Relaxed structures from a DFT study of gaseous CH2Cl; name: chloromethyl radical

They can include metastable forms and fragments. An ion may have rearranged or come apart. Learned potentials proposed many of the starting structures.

The neutral form of CH2Cl (1 C, 1 Cl and 2 H atoms, doublet), relaxed in ωB97X-D3(BJ):
4
pbc="F F F"
C -0.107 -0.01 -0.131
H -0.345 -0.989 -0.516
H -0.512 0.909 -0.525
Cl 0.964 0.089 1.172

The cation of CH2Cl (1 C, 1 Cl and 2 H atoms, charge +1, singlet), relaxed in ωB97X-D3(BJ):
4
pbc="F F F"
C -0.074 -0.018 -0.105
H -0.299 -1.035 -0.431
H -0.46 0.85 -0.642
Cl 0.833 0.202 1.178

The anion of CH2Cl (1 C, 1 Cl and 2 H atoms, charge -1, singlet), relaxed in ωB97X-D3(BJ):
4
pbc="F F F"
C 0.036 0.189 -0.469
H -0.232 -0.875 -0.611
H -0.883 0.641 -0.051
Cl 1.079 0.044 1.132
